Relaxed structures from a DFT study of O on C's site at the Si core of the 30° Shockley partial in SiC (F-43m)

They can include metastable forms and reference structures, such as a clean host or a free molecule. Learned potentials proposed many of the starting structures, and made any amorphous part.

The defect in the dipole's cell (C287OSi288, charge -2), relaxed in r2SCAN:
576
Lattice="16.4965 -15.1155 0.7512 15.6266 15.1155 -0.6638 0 0 12.3218" pbc="T T T"
C 9.609 7.224 -0.279
Si 20.339 5.351 -0.157
C 20.322 7.23 -0.169
Si 11.402 7.848 -0.202
Si 22.091 7.868 -0.22
C 11.421 9.746 -0.19
C 16.858 2.196 -0.052
Si 13.275 2.821 -0.092
Si 18.618 2.83 -0.072
C 13.226 4.707 -0.149
C 18.574 4.716 -0.122
Si 15.003 5.335 -0.127
C 14.987 7.223 -0.143
Si 16.765 7.85 -0.135
C 16.77 9.738 -0.116
Si 13.21 10.38 -0.133
Si 18.546 10.362 -0.128
C 18.565 12.248 -0.079
C 13.245 12.281 -0.078
Si 11.672 0.299 0.045
Si 16.943 0.311 0.036
Si 15.046 12.903 -0.043
C 9.976 -0.364 0.118
C 13.508 -2.835 0.171
Si 9.993 -2.249 0.233
Si 20.644 -2.185 0.181
C 22.522 -5.336 0.315
C 24.32 -2.762 0.336
Si 8.254 -4.809 0.372
Si 24.312 -4.685 0.384
C 8.274 -2.989 0.365
C 6.463 -5.385 0.457
Si 4.703 -2.233 0.545
Si 26.132 -2.168 0.633
C 4.729 -0.337 0.655
Si 3.041 0.32 0.736
C 31.634 -0.314 0.813
Si 29.86 0.332 0.853
C 3.233 2.21 0.911
C 26.272 -0.283 1.018
Si 5.059 2.821 0.975
C 5.098 4.712 1.058
Si 26.509 2.937 1.178
C 26.536 4.798 1.195
Si 6.908 5.317 1.187
Si 8.711 7.866 1.236
C 7.366 -0.498 1.262
C 8.786 2.144 1.318
C 24.744 2.363 1.283
C 10.527 4.698 1.324
Si 22.989 5.405 1.31
C 22.981 7.27 1.309
Si 10.572 2.805 1.385
Si 21.269 2.85 1.422
C 15.906 4.708 1.423
C 21.235 4.736 1.379
Si 12.318 5.326 1.374
Si 17.679 5.336 1.418
C 12.305 7.221 1.351
C 17.658 7.223 1.403
Si 14.092 7.849 1.39
Si 19.432 7.851 1.381
C 14.102 9.746 1.407
C 19.43 9.733 1.396
Si 15.888 10.37 1.431
C 23.079 -0.308 1.527
C 14.185 2.191 1.472
C 19.517 2.206 1.477
Si 15.957 2.82 1.476
C 15.924 12.264 1.486
Si 17.712 12.896 1.484
C 12.531 -0.326 1.623
C 17.853 -0.319 1.591
Si 9.005 0.269 1.574
Si 14.29 0.306 1.587
Si 19.608 0.318 1.566
Si 24.706 0.539 1.636
C 14.388 -12.893 1.693
Si 16.176 -12.269 1.669
C 16.229 -10.38 1.733
Si 18.018 -9.753 1.744
Si 16.229 -4.717 1.743
C 16.182 -2.834 1.693
Si 12.619 -2.209 1.711
Si 17.954 -2.204 1.688
Si 12.689 -9.722 1.789
C 18.034 -7.864 1.768
C 12.693 -7.846 1.805
Si 14.471 -7.224 1.771
Si 19.824 -7.239 1.803
C 14.452 -5.343 1.758
C 19.816 -5.349 1.783
Si 10.894 -4.729 1.823
Si 21.603 -4.715 1.829
C 10.859 -2.85 1.786
C 21.561 -2.826 1.768
Si 7.36 -2.299 1.844
Si 23.334 -2.162 1.793
C 23.417 -7.889 1.916
Si 9.136 -7.236 1.908
C 9.126 -5.371 1.916
C 25.221 -5.335 1.956
Si 5.576 -4.76 2.011
C 5.588 -2.889 2.036
Si 27.025 -4.732 2.092
Si 5.795 0.276 2.111
C 27.062 -2.835 2.158
Si 28.874 -2.212 2.235
C 2.173 -0.324 2.262
Si 0.42 0.318 2.304
C 29.017 -0.316 2.396
Si 27.288 0.329 2.513
C 5.986 2.152 2.506
C 27.372 2.235 2.668
Si 7.817 2.744 2.78
C 7.813 4.661 2.762
C 23.875 4.809 2.837
Si 9.607 5.316 2.836
Si 25.656 5.404 2.754
C 9.61 7.222 2.8
Si 23.886 2.955 2.856
C 13.223 4.7 2.929
Si 20.341 5.352 2.925
C 14.988 7.222 2.934
C 20.323 7.235 2.913
Si 11.404 7.846 2.876
Si 16.767 7.851 2.944
Si 22.093 7.875 2.864
C 11.424 9.743 2.886
C 11.486 2.18 2.966
C 16.861 2.197 3.029
C 22.164 2.229 2.965
Si 13.268 2.814 2.989
Si 18.621 2.83 3.011
C 18.576 4.717 2.96
Si 15.002 5.332 2.952
C 16.776 9.742 2.961
Si 13.215 10.368 2.951
Si 18.556 10.368 2.95
C 13.26 12.262 3.015
C 18.597 12.261 2.997
Si 15.055 12.897 3.043
C 15.2 -0.322 3.134
C 20.491 -0.311 3.136
Si 11.59 0.301 3.137
Si 16.954 0.311 3.119
Si 22.222 0.333 3.075
C 17.052 -12.903 3.196
Si 18.852 -12.274 3.209
Si 15.28 -2.204 3.222
C 9.794 -0.344 3.218
Si 13.522 -12.257 3.257
C 13.565 -10.369 3.31
C 18.904 -10.385 3.284
Si 20.702 -9.763 3.339
Si 15.346 -9.744 3.284
C 15.357 -7.859 3.307
Si 17.138 -7.231 3.305
C 11.789 -5.352 3.348
C 17.125 -5.348 3.292
Si 13.558 -4.718 3.3
Si 18.905 -4.718 3.307
C 13.518 -2.839 3.251
C 18.86 -2.835 3.253
Si 9.948 -2.216 3.319
Si 20.631 -2.195 3.27
C 10.03 -7.852 3.425
C 20.723 -7.869 3.356
Si 11.804 -7.226 3.359
Si 22.517 -7.24 3.429
C 22.525 -5.334 3.394
C 24.333 -2.752 3.407
C 6.454 -5.367 3.54
Si 8.218 -4.729 3.46
Si 24.317 -4.681 3.46
C 8.179 -2.813 3.457
Si 4.765 -2.241 3.62
Si 26.178 -2.188 3.705
C 4.942 -0.349 3.709
Si 3.142 0.305 3.795
C 31.653 -0.322 3.912
C 26.42 -0.32 4.042
Si 29.907 0.319 3.961
Si 24.773 0.53 3.989
C 3.257 2.198 3.984
Si 5.073 2.809 4.047
C 5.104 4.706 4.131
Si 26.537 2.908 4.245
C 26.551 4.777 4.267
Si 6.91 5.314 4.264
Si 8.712 7.862 4.314
C 8.751 2.124 4.417
C 24.784 2.346 4.375
C 10.518 4.685 4.405
Si 22.993 5.391 4.395
C 12.307 7.204 4.424
C 22.982 7.26 4.388
Si 10.557 2.789 4.471
Si 21.272 2.846 4.508
C 15.904 4.709 4.503
C 21.235 4.732 4.46
Si 12.316 5.315 4.451
Si 17.677 5.336 4.498
C 17.655 7.224 4.483
Si 14.093 7.839 4.469
Si 19.429 7.85 4.462
C 14.11 9.732 4.485
C 19.424 9.732 4.48
Si 15.893 10.364 4.51
C 23.207 -0.275 4.633
Si 14.293 0.305 4.65
C 14.186 2.192 4.551
C 19.519 2.205 4.56
Si 15.957 2.821 4.555
C 15.938 12.257 4.562
Si 17.723 12.895 4.557
C 12.537 -0.329 4.671
C 17.852 -0.319 4.681
Si 19.607 0.317 4.663
C 14.393 -12.9 4.772
Si 16.178 -12.267 4.75
C 16.229 -10.379 4.814
Si 18.018 -9.75 4.825
C 18.034 -7.861 4.849
C 14.452 -5.345 4.842
Si 16.228 -4.718 4.826
C 10.86 -2.856 4.841
C 16.18 -2.835 4.777
C 21.58 -2.814 4.846
Si 12.618 -2.213 4.779
Si 17.952 -2.205 4.774
Si 8.934 0.261 4.825
Si 12.694 -9.728 4.87
C 12.694 -7.85 4.888
Si 14.471 -7.226 4.853
Si 19.826 -7.236 4.883
C 19.82 -5.344 4.864
Si 10.894 -4.734 4.891
Si 21.609 -4.709 4.908
Si 23.368 -2.149 4.876
C 23.417 -7.891 4.995
Si 9.136 -7.243 4.972
C 9.126 -5.378 4.964
C 25.221 -5.339 5.035
Si 5.57 -4.764 5.103
C 5.573 -2.897 5.15
Si 7.337 -2.292 5.106
Si 27.029 -4.747 5.169
C 27.07 -2.851 5.239
Si 28.882 -2.218 5.319
C 2.206 -0.324 5.309
Si 0.459 0.316 5.363
Si 5.717 0.292 5.367
C 29.015 -0.32 5.487
Si 27.258 0.331 5.577
C 5.952 2.176 5.605
C 7.337 -0.487 5.683
C 27.381 2.226 5.75
C 7.806 4.667 5.844
Si 25.659 5.385 5.831
Si 7.797 2.757 5.871
Si 23.905 2.895 5.936
C 23.885 4.773 5.914
Si 9.604 5.313 5.916
C 9.609 7.215 5.879
Si 11.409 7.825 5.948
Si 22.088 7.867 5.94
C 11.439 9.704 5.947
C 11.501 2.181 6.045
C 22.171 2.227 6.044
C 13.224 4.705 6.011
C 18.573 4.715 6.04
Si 15.002 5.334 6.034
Si 20.337 5.349 6.003
C 14.986 7.222 6.018
C 20.32 7.23 5.992
Si 16.763 7.849 6.027
C 16.768 9.738 6.047
Si 13.223 10.353 6.025
Si 18.544 10.363 6.034
C 16.858 2.196 6.11
Si 13.274 2.82 6.069
Si 18.618 2.83 6.091
C 13.282 12.244 6.083
C 18.564 12.249 6.084
Si 15.073 12.892 6.119
C 15.184 -0.321 6.216
C 20.538 -0.305 6.21
Si 11.671 0.298 6.206
Si 16.946 0.311 6.202
Si 22.297 0.348 6.157
C 17.062 -12.904 6.271
Si 13.528 -12.264 6.339
Si 18.859 -12.274 6.285
C 13.507 -2.837 6.333
C 18.87 -2.831 6.333
Si 15.273 -2.204 6.303
Si 20.645 -2.189 6.348
C 9.975 -0.365 6.279
C 13.568 -10.375 6.391
C 18.906 -10.386 6.359
Si 20.704 -9.768 6.416
Si 15.348 -9.746 6.366
C 15.358 -7.861 6.388
C 20.723 -7.873 6.435
Si 11.8 -7.228 6.44
Si 17.14 -7.231 6.386
C 11.78 -5.35 6.43
C 17.129 -5.347 6.373
Si 13.552 -4.717 6.381
Si 18.909 -4.716 6.387
Si 9.992 -2.25 6.395
C 10.025 -7.854 6.504
Si 22.516 -7.246 6.508
C 22.522 -5.34 6.474
Si 8.252 -4.809 6.533
Si 24.313 -4.694 6.539
C 8.273 -2.99 6.526
C 24.325 -2.77 6.487
C 6.46 -5.385 6.617
Si 4.703 -2.232 6.708
Si 26.155 -2.21 6.763
C 4.73 -0.337 6.819
Si 3.043 0.319 6.901
C 31.705 -0.326 6.977
Si 29.963 0.315 7.011
C 26.318 -0.314 7.058
C 3.232 2.209 7.074
Si 5.058 2.819 7.136
C 5.097 4.71 7.22
Si 26.526 2.873 7.331
Si 6.906 5.312 7.348
C 7.365 -0.498 7.424
C 26.551 4.752 7.352
Si 8.708 7.851 7.394
C 8.785 2.143 7.479
C 24.762 2.324 7.472
Si 10.571 2.804 7.546
C 10.525 4.695 7.485
C 21.235 4.733 7.536
Si 12.317 5.323 7.536
Si 22.991 5.398 7.459
C 12.304 7.214 7.514
C 22.981 7.265 7.462
Si 19.43 7.851 7.541
C 14.183 2.193 7.634
C 19.521 2.205 7.637
Si 15.956 2.821 7.637
Si 21.273 2.847 7.582
C 15.904 4.709 7.585
Si 17.677 5.337 7.578
C 17.656 7.224 7.564
Si 14.091 7.844 7.556
C 14.101 9.738 7.577
C 19.428 9.733 7.558
Si 15.887 10.367 7.597
C 23.162 -0.291 7.732
Si 9.004 0.269 7.734
Si 14.289 0.306 7.748
Si 19.625 0.318 7.733
C 15.926 12.26 7.658
Si 17.714 12.894 7.652
Si 16.185 -12.27 7.831
C 12.53 -0.326 7.784
C 17.864 -0.318 7.755
C 14.404 -12.904 7.852
C 16.232 -10.381 7.894
Si 18.02 -9.753 7.905
Si 12.693 -9.739 7.949
C 18.035 -7.864 7.929
Si 14.47 -7.23 7.932
C 14.452 -5.347 7.92
C 19.82 -5.346 7.944
Si 16.23 -4.718 7.905
C 10.859 -2.851 7.946
C 16.184 -2.834 7.855
C 21.578 -2.82 7.928
Si 12.618 -2.209 7.872
Si 17.957 -2.204 7.852
Si 24.818 0.513 7.884
C 12.693 -7.858 7.966
Si 19.826 -7.238 7.963
Si 10.893 -4.73 7.983
Si 21.608 -4.713 7.988
Si 7.359 -2.299 8.005
Si 23.36 -2.162 7.956
C 23.414 -7.896 8.077
Si 9.135 -7.239 8.065
C 9.125 -5.373 8.076
C 25.219 -5.357 8.111
Si 5.574 -4.76 8.171
Si 27.039 -4.803 8.215
C 27.096 -2.953 8.24
C 5.586 -2.889 8.198
Si 5.794 0.275 8.275
Si 28.897 -2.248 8.373
C 2.18 -0.326 8.435
C 29.091 -0.342 8.497
Si 27.362 0.228 8.53
Si 0.431 0.314 8.48
C 5.986 2.151 8.668
C 27.367 2.144 8.851
Si 7.817 2.743 8.942
C 7.812 4.659 8.923
Si 25.659 5.398 8.903
Si 23.876 2.974 9.013
C 23.873 4.822 8.984
Si 9.606 5.313 8.998
C 9.607 7.217 8.963
Si 11.402 7.84 9.042
Si 22.092 7.875 9.018
C 11.485 2.181 9.128
C 22.164 2.237 9.125
C 13.221 4.703 9.094
C 18.575 4.717 9.119
Si 15.001 5.333 9.116
Si 20.34 5.353 9.081
C 14.987 7.223 9.1
C 20.323 7.235 9.071
Si 16.766 7.851 9.108
C 11.416 9.734 9.053
C 16.774 9.741 9.127
Si 13.206 10.368 9.118
Si 18.555 10.368 9.114
C 16.86 2.197 9.188
Si 13.267 2.816 9.152
Si 18.62 2.832 9.168
C 13.24 12.266 9.185
C 18.595 12.26 9.164
Si 15.04 12.898 9.211
C 15.2 -0.322 9.293
C 20.523 -0.305 9.303
Si 11.589 0.302 9.298
Si 16.953 0.312 9.277
Si 22.268 0.348 9.26
C 17.053 -12.905 9.362
Si 13.522 -12.285 9.424
Si 18.852 -12.275 9.374
C 18.904 -10.385 9.446
Si 15.344 -9.752 9.446
C 13.518 -2.84 9.411
C 18.871 -2.83 9.414
Si 15.28 -2.204 9.382
Si 20.647 -2.189 9.432
C 9.793 -0.343 9.379
C 13.56 -10.388 9.471
Si 20.702 -9.763 9.5
C 15.356 -7.864 9.468
C 20.723 -7.868 9.517
Si 11.805 -7.228 9.517
Si 17.139 -7.232 9.466
C 11.79 -5.354 9.508
C 17.128 -5.347 9.453
Si 13.558 -4.718 9.46
Si 18.909 -4.715 9.468
Si 9.948 -2.216 9.479
C 10.033 -7.856 9.577
Si 22.517 -7.243 9.59
C 22.527 -5.333 9.555
Si 8.218 -4.728 9.618
Si 24.321 -4.698 9.618
C 8.179 -2.813 9.617
C 24.361 -2.755 9.56
C 6.454 -5.367 9.698
O 26.816 -0.819 9.703
Si 26.233 -2.362 9.756
Si 4.764 -2.241 9.784
C 4.941 -0.349 9.875
Si 3.14 0.304 9.965
C 31.625 -0.321 10.084
Si 29.863 0.32 10.127
C 3.257 2.197 10.148
Si 5.073 2.809 10.21
C 5.104 4.706 10.292
Si 24.931 0.608 10.394
Si 26.517 2.929 10.415
C 26.553 4.794 10.417
Si 6.909 5.314 10.425
C 24.742 2.44 10.537
Si 22.99 5.404 10.549
C 22.981 7.269 10.544
Si 8.709 7.86 10.477
C 8.751 2.125 10.579
Si 10.557 2.791 10.634
C 10.518 4.688 10.569
C 21.234 4.737 10.617
Si 12.314 5.321 10.618
C 12.302 7.215 10.596
C 17.657 7.223 10.645
Si 14.091 7.846 10.635
Si 19.431 7.849 10.622
C 19.427 9.73 10.641
C 14.186 2.192 10.711
C 19.515 2.207 10.716
Si 15.958 2.821 10.715
Si 21.266 2.853 10.664
C 15.905 4.709 10.665
Si 17.679 5.336 10.658
C 14.101 9.741 10.654
Si 15.888 10.368 10.674
C 15.925 12.26 10.728
Si 17.713 12.896 10.721
C 12.537 -0.328 10.832
C 17.85 -0.318 10.835
C 23.254 -0.247 10.816
Si 14.292 0.306 10.809
Si 19.603 0.319 10.815
C 14.384 -12.901 10.945
Si 16.173 -12.269 10.915
C 16.182 -2.833 10.936
Si 12.619 -2.212 10.939
Si 17.954 -2.203 10.932
C 16.227 -10.379 10.976
Si 12.696 -9.722 11.028
Si 18.017 -9.749 10.986
C 18.036 -7.86 11.01
C 12.696 -7.845 11.046
Si 14.472 -7.224 11.014
Si 19.828 -7.233 11.044
C 14.453 -5.343 11.002
C 19.825 -5.339 11.024
Si 10.895 -4.732 11.049
Si 16.23 -4.717 10.986
C 10.86 -2.855 11.001
C 21.601 -2.801 11.004
Si 23.4 -2.131 11.043
Si 8.935 0.261 10.986
Si 9.137 -7.24 11.126
C 9.127 -5.375 11.121
Si 21.617 -4.702 11.07
C 23.416 -7.892 11.156
C 25.214 -5.343 11.199
Si 5.572 -4.765 11.264
Si 27.015 -4.746 11.341
C 5.575 -2.898 11.311
Si 7.338 -2.293 11.266
C 27.025 -2.842 11.404
Si 28.821 -2.184 11.473
C 2.187 -0.323 11.476
Si 0.43 0.317 11.531
Si 5.719 0.292 11.528
C 28.845 -0.271 11.619
C 7.338 -0.487 11.844
Si 27.017 0.477 11.795
C 5.954 2.176 11.766
C 27.359 2.32 11.949
Si 7.798 2.759 12.033
C 7.807 4.67 12.005
Si 25.652 5.406 11.989
Si 23.876 2.949 12.091
C 23.872 4.813 12.079
Si 9.605 5.318 12.079
C 11.502 2.182 12.206
C 22.156 2.238 12.201
Si 22.264 0.352 12.299
C 17.056 -12.904 12.435
Si 18.855 -12.275 12.447
C 15.183 -0.321 12.375
C 20.513 -0.301 12.358
Si 13.516 -12.243 12.51
C 18.905 -10.385 12.52
Si 15.347 -9.739 12.527
C 15.36 -7.856 12.549
Si 17.141 -7.228 12.547
C 17.13 -5.345 12.533
Si 13.553 -4.714 12.541
Si 18.91 -4.714 12.547
C 18.87 -2.83 12.49
Si 15.273 -2.203 12.462
C 13.568 -10.358 12.552
Si 20.703 -9.767 12.577
C 20.723 -7.871 12.596
Si 11.801 -7.221 12.598
C 11.781 -5.345 12.589
C 10.024 -7.839 12.66
Si 22.516 -7.242 12.67
